Relaxed structures: amorphous Zr37La28Si22Hf13 oxide

A learned potential made each cell by melting and quenching, and DFT then relaxed it at 0 K.

A cell of the glass, with its volume free (Hf4La10O65Si8Zr13), relaxed in r2SCAN+rVV10:
100
Lattice="11.2245 0 0 0 11.2245 0 0 0 11.2245" pbc="T T T"
Si 10.556 1.324 0.061
La 6.328 9.126 0.061
O 3.03 4.531 0.253
Zr 9.867 9.199 0.286
O 6.312 0.507 0.46
Si 8.811 5.635 0.556
O 1.873 6.934 0.587
O 5.604 4.975 0.771
O 9.951 11.222 0.786
O 10.23 4.985 0.957
O 0.16 2.174 1.146
O 0.737 9.456 1.119
La 7.015 2.847 1.201
Si 2.611 5.676 1.333
Zr 4.33 0.375 1.497
O 4.531 9.606 1.543
O 8.189 9.441 1.618
O 10.083 7.684 1.847
O 7.904 5.831 1.892
O 4.95 2.171 2.159
O 2.418 0.196 2.293
O 3.815 6.215 2.26
Zr 0.75 7.428 2.3
Zr 10.74 3.588 2.413
O 1.396 5.252 2.371
Si 1.346 10.239 2.433
O 6.271 7.791 2.497
Hf 5.817 5.836 2.604
O 8.969 2.645 2.725
Zr 8.273 7.802 2.985
O 2.015 8.888 3.099
La 9.076 11.209 3.143
O 6.433 4.056 3.316
O 0.134 10.768 3.336
La 4.316 8.695 3.762
O 5.002 11.188 3.824
O 0.997 3.032 3.889
O 10.318 4.707 4.139
O 0.569 6.911 4.195
O 9.184 9.045 4.227
La 4.568 2.736 4.303
O 5.187 6.356 4.534
O 8.181 6.483 4.573
Zr 1.116 4.968 4.679
O 7.328 0.66 4.889
La 8.169 4.137 4.871
O 3.183 4.674 4.943
La 1.081 0.95 4.979
Si 5.999 10.942 5.064
O 9.961 0.927 5.176
O 6.287 9.341 5.23
Si 4.006 5.954 5.566
O 2.956 7.21 5.574
O 3.161 1.653 5.67
La 10.07 7.373 5.689
O 2.711 10.227 5.742
O 6.069 3.262 6.039
Zr 8.647 0.908 6.561
O 0.586 5.394 6.556
O 5.416 11.214 6.585
Hf 2.27 8.681 6.936
O 8.841 2.841 6.995
O 4.555 5.513 7.041
O 0.23 8.9 6.974
Zr 3.404 0.455 7.231
O 8.2 10.221 7.217
O 4.487 8.439 7.297
Zr 6.331 9.308 7.46
O 1.432 1.193 7.556
O 9.094 7.711 7.822
Zr 5.677 3.647 7.882
O 10.185 0.45 8.019
O 7.36 4.847 8.125
O 4.41 1.961 8.285
Zr 9.935 9.529 8.388
O 2.651 10.083 8.368
O 2.399 7.193 8.546
Si 0.216 1.378 8.579
O 11.031 2.95 8.689
La 0.87 5.21 8.725
Hf 4.44 6.963 8.703
O 6.501 7.588 8.739
O 7.007 2.294 8.923
O 9.876 5.275 8.884
Zr 8.895 3.386 9.005
Hf 8.18 6.442 9.039
O 5.889 10.369 9.103
O 4.645 4.997 9.459
Zr 5.515 1.002 9.823
O 11.16 8.952 9.89
O 8.622 9.581 9.984
O 0.401 0.831 10.112
O 4.386 7.949 10.408
La 2.444 9.24 10.506
O 9.296 2.161 10.654
O 8.042 4.661 10.687
O 3.8 0.241 10.771
O 5.081 2.83 10.777
Si 4.576 4.328 10.939
O 8.752 7.074 10.937

A cell of the glass, with its volume free (Hf5La10O65Si7Zr13), relaxed in r2SCAN+rVV10:
100
Lattice="11.1526 0 0 0 11.1526 0 0 0 11.1526" pbc="T T T"
O 10.318 5.971 0
O 5.884 2.248 0.189
O 2.332 9.728 0.19
O 0.026 0.033 0.336
Zr 0.027 4.131 0.286
Hf 2.096 0.544 0.449
O 8.397 8.226 0.639
Zr 10.018 9.622 0.732
La 7.544 3.864 0.938
O 1.631 5.135 0.855
O 3.339 7.105 1.041
Zr 3.644 5.092 1.229
Zr 3.962 8.988 1.173
O 7.95 10.867 1.227
O 0.274 8.242 1.419
O 5.962 9.382 1.388
O 3.904 0.071 1.603
Zr 6.097 0.557 1.615
O 9.899 3.582 1.73
O 5.642 5.301 1.756
O 3.195 3.304 2.151
O 1.662 1.064 2.376
O 6.881 2.15 2.635
O 9.972 9.79 2.732
O 7.89 5.261 2.87
Si 2.239 2.472 3.107
La 7.769 8.976 3.09
Si 6.353 5.739 3.167
O 3.825 9.008 3.225
Zr 0.229 8.287 3.417
O 6.236 7.315 3.482
O 5.537 0.123 3.597
O 0.87 3.088 3.731
O 1.001 6.348 3.745
Zr 3.239 10.888 3.679
La 9.992 4.768 3.803
La 10.627 0.6 3.852
O 9.642 7.425 4.044
O 1.382 9.868 4.009
O 5.572 4.953 4.326
O 2.978 1.759 4.367
O 8.274 0.38 4.527
Zr 6.606 1.661 4.589
O 7.661 3.366 5.163
O 10.157 2.607 5.301
O 2.677 4.227 5.313
La 5.052 8.413 5.38
Hf 1.752 6.076 5.532
O 10.083 9.739 5.482
O 3.633 6.647 5.618
O 7.595 8.67 5.587
O 0.796 0.752 5.694
O 8.711 5.746 5.745
O 3.621 10.523 5.676
O 5.132 2.484 5.824
Zr 1.329 2.686 5.876
Hf 4.568 4.458 5.961
O 0.433 7.612 6.128
Hf 9.474 7.67 6.114
O 6.313 0.147 6.33
Si 7.785 4.523 6.284
Zr 8.23 10.519 6.276
O 0.423 4.742 6.405
La 1.324 9.898 6.648
Si 9.653 2.388 6.808
Hf 4.459 0.857 7.013
O 6.438 5.047 6.985
O 2.744 2.022 7.218
O 8.97 1.041 7.345
O 8.795 3.71 7.361
O 11.054 2.585 7.7
O 4.921 8.181 7.709
O 9.091 9.059 7.689
O 3.929 4.88 7.81
O 9.575 6.469 8.198
Zr 10.596 4.754 8.265
O 3.884 10.559 8.35
O 11.122 10.572 8.513
O 5.233 1.931 8.63
O 2.477 8.333 8.743
Si 3.969 8.987 8.778
Si 9.931 9.579 8.947
La 5.513 6.155 9.022
La 2.817 3.404 9.189
O 1.04 5.025 9.364
O 7.25 7.974 9.416
La 10.252 1.351 9.731
O 9.82 3.615 9.905
O 10.466 8.445 9.978
O 8.881 10.377 9.956
Si 5.146 1.403 10.142
Zr 8.783 6.815 10.172
O 4.755 8.689 10.235
O 7.41 5.405 10.33
O 3.536 1.407 10.455
O 4.16 4.794 10.544
O 5.885 11.148 10.455
La 1.389 7.254 10.668
Zr 6.935 9.426 10.719
O 1.049 2.334 10.782

A cell of the glass, with its volume free (Hf5La10O67Si8Zr13), relaxed in r2SCAN+rVV10:
103
Lattice="11.3101 0 0 0 11.3101 0 0 0 11.3101" pbc="T T T"
O 7.085 3.553 0.128
La 2.819 0.838 0.17
O 0.937 2.531 0.248
O 3.629 9.915 0.211
O 7.261 1.089 0.273
Zr 10.636 1.144 0.38
Zr 6.939 5.45 0.73
O 3.652 6.821 0.741
O 6.07 9.345 0.702
Zr 10.394 6.758 1.024
Hf 5.5 2.518 1.057
O 9.365 8.457 1.058
O 9.361 11.01 1.245
Si 4.796 10.124 1.338
O 4.978 0.447 1.359
O 5.222 4.512 1.475
O 11.288 5.153 1.951
O 0.309 0.223 2.118
O 9.554 2.293 2.093
O 8.71 5.614 2.069
O 3.571 2.261 2.197
O 6.178 6.798 2.15
Zr 7.984 0.971 2.309
O 0.125 7.857 2.479
O 2.607 4.847 2.57
Hf 4.307 6.038 2.56
Zr 10.313 9.65 2.64
O 6.492 2.194 2.852
O 4.241 9.883 2.865
Hf 9.904 4.063 2.96
O 2.877 7.27 3.249
O 6.88 10.813 3.174
Zr 1.149 6.158 3.438
Zr 2.392 3.105 3.556
O 0.267 2.944 3.762
O 9.322 0.182 3.867
La 4.821 0.759 3.904
La 7.561 6.788 4.008
O 9.057 8.768 4.017
Zr 0.105 0.866 4.186
O 2.107 1.071 4.328
La 2.488 9.287 4.329
O 5.179 5.457 4.415
O 10.562 5.619 4.393
O 0.216 10.066 4.41
O 8.621 4.188 4.556
O 3.989 3.065 4.865
Zr 7.826 10.347 4.883
O 1.855 4.857 5.045
O 1.082 7.402 5.067
O 6.718 8.669 5.363
Si 4.818 4.324 5.541
Si 9.584 5.034 5.604
O 6.503 0.429 5.709
O 3.797 7.747 5.731
O 8.758 6.353 6.143
O 3.738 10.426 6.136
O 6.148 3.641 6.18
O 10.973 1.317 6.275
Hf 2.398 6.419 6.342
La 10.632 8.443 6.274
O 9.017 10.288 6.604
O 10.338 4.184 6.702
Zr 5.21 8.674 6.677
O 3.923 4.907 6.797
La 1.074 3.352 6.874
Hf 6.262 1.91 7.111
O 1.52 8.038 7.368
O 4.417 1.232 7.566
Zr 9.816 0.428 7.652
Si 3.805 11.042 7.66
O 1.377 5.483 7.778
O 8.013 1.379 7.927
O 5.625 7.211 7.851
O 11.237 10.37 8.117
O 10.237 7.379 8.414
O 4.839 9.952 8.352
La 7.887 6.505 8.515
O 2.45 11.074 8.584
O 6.202 2.86 8.915
O 8.702 4.072 8.994
Zr 0.808 7.123 8.978
O 2.003 2.969 9.101
La 4.366 4.238 9.272
Si 1.092 10.375 9.251
O 2.997 6.631 9.613
O 7.338 8.407 9.555
O 9.449 0.643 9.872
Zr 7.889 2.252 9.931
O 0.043 4.53 9.902
O 1.295 8.926 9.854
La 4.924 8.163 10.144
Si 9.757 4.355 10.172
O 6.107 5.953 10.316
Si 1.326 3.612 10.415
O 0.696 0.083 10.483
O 4.298 2.427 10.77
O 9.212 5.755 10.83
La 8.068 9.936 10.913
O 9.669 2.953 10.984
O 2.446 4.619 11.063
Si 2.483 6.265 11.123
O 0.913 6.739 11.222

A cell of the glass, with its volume free (Hf4La10O65Si8Zr13), relaxed in r2SCAN+rVV10:
100
Lattice="11.1866 0 0 0 11.1866 0 0 0 11.1866" pbc="T T T"
O 1.865 2.636 0.118
O 3.606 9.045 0.055
Si 0.813 1.329 0.185
O 6.16 10.287 0.237
O 1.899 6.103 0.332
Hf 8.921 2.74 0.393
O 4.305 3.678 0.463
O 4.002 1.01 0.592
O 0.747 8.382 0.561
O 7.731 1.114 0.688
La 5.767 7.834 0.666
Si 3.336 2.455 0.89
O 7.959 4.34 1.139
O 10.749 4.77 1.286
O 0.733 0.874 1.723
O 4.34 6.226 1.709
Zr 5.896 4.648 1.754
O 9.862 7.338 1.809
Zr 0.681 6.591 1.938
La 1.814 9.972 2.096
La 5.738 0.402 2.342
O 6.95 6.3 2.294
O 9.462 2.475 2.353
O 2.929 2.582 2.447
Zr 8.89 5.628 2.406
O 5.785 2.73 2.747
O 4.077 9.74 2.712
O 2.153 5.45 3.107
La 0.667 3.232 3.159
Si 3.672 5.984 3.153
O 1.299 8.01 3.194
O 7.843 10.833 3.24
O 6.177 8.746 3.663
Hf 8.957 1.242 3.833
O 4.696 4.849 3.761
O 10.671 5.545 3.753
Si 4.595 8.825 3.934
O 3.84 7.385 4.004
Zr 4.053 2.852 4.213
O 8.171 5.01 4.275
O 4.443 0.817 4.531
O 1.248 10.361 4.492
O 10.777 1.661 4.624
O 8.922 7.783 4.8
Zr 7.734 9.331 4.822
O 2.232 2.978 5.011
O 7.873 1.992 5.288
O 9.241 10.845 5.306
Hf 9.626 6.013 5.368
O 4.155 9.526 5.367
La 1.745 8.085 5.479
Hf 0.094 0.034 5.762
O 6.379 10.812 5.783
Si 4.742 11.031 5.822
La 6.781 4.116 5.933
O 4.761 3.146 6.062
O 11.166 6.737 6.395
O 6.49 7.859 6.423
O 3.384 6.915 6.628
Zr 7.984 0.572 6.877
O 9.049 4.641 6.86
O 0.185 9.419 6.961
O 1.314 0.675 7.249
O 4.238 0.292 7.274
La 2.765 2.622 7.31
O 8.127 9.746 7.286
O 9.823 1.064 7.502
Zr 4.872 7.077 7.736
Si 7.353 8.405 7.718
O 7.384 2.413 7.779
Zr 9.849 3.089 7.899
O 0.504 3.482 7.913
O 8.55 7.317 7.984
O 5.831 5.277 8.098
Zr 10.692 7.631 8.165
Zr 0.923 10.466 8.67
O 6.164 8.515 8.847
O 2.532 9.377 8.817
O 1.214 6.877 8.858
O 4.974 2.452 9.079
O 2.841 4.212 9.077
Si 6.556 2.163 9.175
O 6.954 0.528 9.406
O 10.73 9.219 9.456
O 4.05 6.719 9.596
O 9.541 3.847 9.731
La 7.949 5.644 9.729
Zr 4.612 4.565 9.751
La 4.262 10.757 9.812
O 10.137 6.654 9.985
La 0.702 4.695 10.099
O 7.176 3.101 10.297
Zr 2.346 7.714 10.344
O 1.533 0.228 10.405
O 10.597 1.833 10.79
O 8.807 10.14 10.862
Si 7.506 11.029 10.89
O 5.963 5.532 11.01
O 7.912 7.537 11.061
Zr 9.75 8.322 11.155

A cell of the glass, with its volume free (Hf5La10O67Si8Zr13), relaxed in r2SCAN+rVV10:
103
Lattice="11.1919 0 0 0 11.1919 0 0 0 11.1919" pbc="T T T"
Si 7.539 6.07 0.15
O 10.23 9.003 0.279
O 0.991 6.529 0.41
La 4.782 9.138 0.413
Si 10.76 2.031 0.504
Zr 10.504 5.258 0.475
La 2.501 3.666 0.731
O 4.747 4.117 0.879
O 2.557 8.459 0.939
O 9.278 2.417 1.031
O 8.374 4.922 0.986
La 1.226 10.543 0.991
O 6.727 6.955 1.206
O 3.442 11.115 1.278
Si 1.95 7.127 1.593
O 6.49 1.966 1.667
Zr 4.976 5.908 1.719
O 0.598 1.762 1.756
Si 9.942 8.438 1.775
O 0.386 4.442 1.934
O 10.097 6.83 1.895
O 2.915 5.848 2.051
O 8.404 8.562 2.297
O 8.57 11.088 2.287
O 6.05 9.856 2.453
Hf 8.172 1.817 2.731
O 10.907 9.363 2.676
La 4.689 0.949 2.827
Si 7.651 9.924 2.851
O 1.516 7.573 3.115
O 2.559 2.905 3.196
O 6.202 5.243 3.198
O 4.518 7.615 3.185
Zr 0.427 3.17 3.468
La 8.403 6.092 3.461
O 7.933 3.568 3.834
O 6.899 1.042 4.091
O 10.032 1.972 4.121
O 10.268 4.64 4.424
Zr 2.989 6.725 4.417
O 7.511 9.586 4.436
Hf 5.514 8.87 4.475
O 1.378 10.824 4.524
O 1.651 5.079 4.641
Zr 0.469 9.046 4.563
Zr 6.093 4.026 4.807
O 4.718 2.467 4.879
O 4.221 5.085 4.9
O 4.839 10.685 4.883
Hf 2.967 3.491 5.145
O 10.061 7.454 5.064
O 1.109 2.644 5.447
O 6.711 7.456 5.453
Zr 9.054 3.313 5.643
O 1.481 7.591 5.593
Hf 0.12 5.948 5.735
O 4.083 7.945 5.731
Hf 0.281 0.764 5.846
O 7.568 5.186 5.791
O 10.464 10.166 5.821
Zr 6.026 0.922 5.91
O 7.113 2.717 6.188
La 8.623 9.007 6.495
Si 6.789 6.365 6.673
O 9.925 1.874 6.768
O 10.012 4.741 6.966
O 7.223 11.047 6.998
O 3.232 3.292 7.2
Si 4.084 8.466 7.312
O 1.191 5.702 7.418
O 5.531 5.735 7.413
O 2.93 9.596 7.408
O 5.587 9.035 7.505
O 1.131 0.744 7.611
O 4.761 1.164 7.676
O 7.882 6.923 7.743
Si 4.072 2.48 8.369
La 1.081 3.661 8.42
O 3.652 7.321 8.407
O 10.2 7.803 8.536
Zr 9.139 5.484 8.649
O 8.828 10.195 8.642
Zr 2.631 11.02 8.768
La 9.287 1.238 8.884
Zr 6.352 10.536 8.868
O 5.063 3.496 9.139
La 1.317 7.32 9.201
O 8.703 3.662 9.257
Zr 4.584 5.636 9.339
O 2.915 1.932 9.424
O 10.894 5.433 9.649
O 7.131 1.035 9.687
O 2.701 4.911 9.744
O 4.502 10.483 9.707
Zr 9.013 8.71 9.896
O 1.595 9.889 9.929
O 6.629 5.429 10.168
O 6.982 9.123 10.222
O 8.807 6.706 10.538
O 10.793 0.741 10.732
La 6.794 3.027 10.824
O 0.195 3.289 10.824
O 4.482 6.78 11.035

A cell of the glass, with its volume free (Hf4La10O65Si8Zr13), relaxed in r2SCAN+rVV10:
100
Lattice="11.1663 0 0 0 11.1663 0 0 0 11.1663" pbc="T T T"
Zr 2.976 1.932 0.112
O 3.514 4.148 0.086
Si 0.183 6.091 0.117
O 7.692 6.735 0.327
O 7.08 0.381 0.736
O 10.8 4.682 0.702
O 1.186 2.707 0.756
Si 4.895 4.537 0.828
La 7.583 2.889 1.178
O 0.211 7.295 1.264
O 4.973 6.068 1.421
O 9.793 10.774 1.408
O 6.332 8.693 1.642
O 3.374 8.754 1.561
Hf 7.923 9.842 1.629
O 1.413 10.513 1.688
Si 0.152 3.376 1.818
O 3.741 1.112 2.03
O 5.239 3.498 2.045
Zr 7.105 6.768 2.239
O 9.73 3.023 2.253
O 7.91 4.968 2.671
O 8.692 8.07 2.743
Zr 3.197 10.448 2.769
Zr 11.101 0.047 2.866
O 0.665 1.907 2.974
O 0.537 4.365 3.137
La 3.439 6.901 3.119
Zr 10.679 7.489 3.158
O 7.048 1.908 3.431
Hf 4.886 2.099 3.572
O 7.69 10.526 3.596
O 5.762 7.178 3.77
Zr 9.423 4.302 3.892
O 10.696 9.344 4.023
O 3.279 3.179 4.143
O 1.662 10.852 4.131
Si 7.954 0.834 4.224
O 9.59 1.003 4.172
O 1.285 7.369 4.222
O 4.553 0.203 4.309
O 10.038 6.135 4.445
O 3.417 8.961 4.418
Zr 1.325 2.886 4.644
O 4.061 5.988 5.246
Zr 1.406 9.178 5.23
O 10.555 3.361 5.426
O 8.097 4.239 5.446
O 5.365 2.795 5.48
La 8.495 9.195 5.477
O 7.787 6.98 5.719
Zr 5.682 7.203 5.752
O 7.846 0.783 5.863
O 6.212 9.216 5.858
Zr 3.999 4.193 6.016
Zr 4.414 10.181 6.002
O 0.995 1.475 6.143
O 1.99 4.182 6.109
Zr 10.153 1.461 6.261
Si 7.925 5.49 6.442
O 10.367 10.532 6.579
La 0.322 5.767 6.673
O 2.485 9.973 6.712
O 6.281 5.441 6.842
O 0.238 8.248 6.832
O 4.361 8 7.19
O 4.502 0.52 7.287
La 6.448 1.924 7.481
O 9.12 5.611 7.532
Si 10.638 9.38 7.738
O 2.308 6.351 7.845
O 9.66 1.811 8.104
O 4.331 4.085 8.058
O 9.161 8.825 8.137
La 2.27 0.659 8.187
Si 3.425 7.39 8.373
O 7.341 3.741 8.624
O 0.623 4.482 8.617
Hf 5.941 5.098 8.952
O 6.78 6.953 9.037
O 0.198 10.064 9.017
O 7.033 0.557 9.314
La 9.681 3.921 9.334
Hf 2.502 4.698 9.344
O 2.496 2.657 9.38
O 4.208 6.294 9.393
O 3.054 8.566 9.407
Zr 8.508 7.555 9.826
La 9.258 0.241 10.04
O 10.267 6.543 10.131
O 2.355 0.225 10.458
O 5.174 10.239 10.499
Si 6.002 0.422 10.595
O 5.063 1.732 10.722
O 1.679 6.077 10.696
O 9.133 2.307 10.829
O 8.364 9.267 10.833
O 6.117 4.461 10.915
La 5.153 8.109 10.913
La 1.538 9.222 10.978
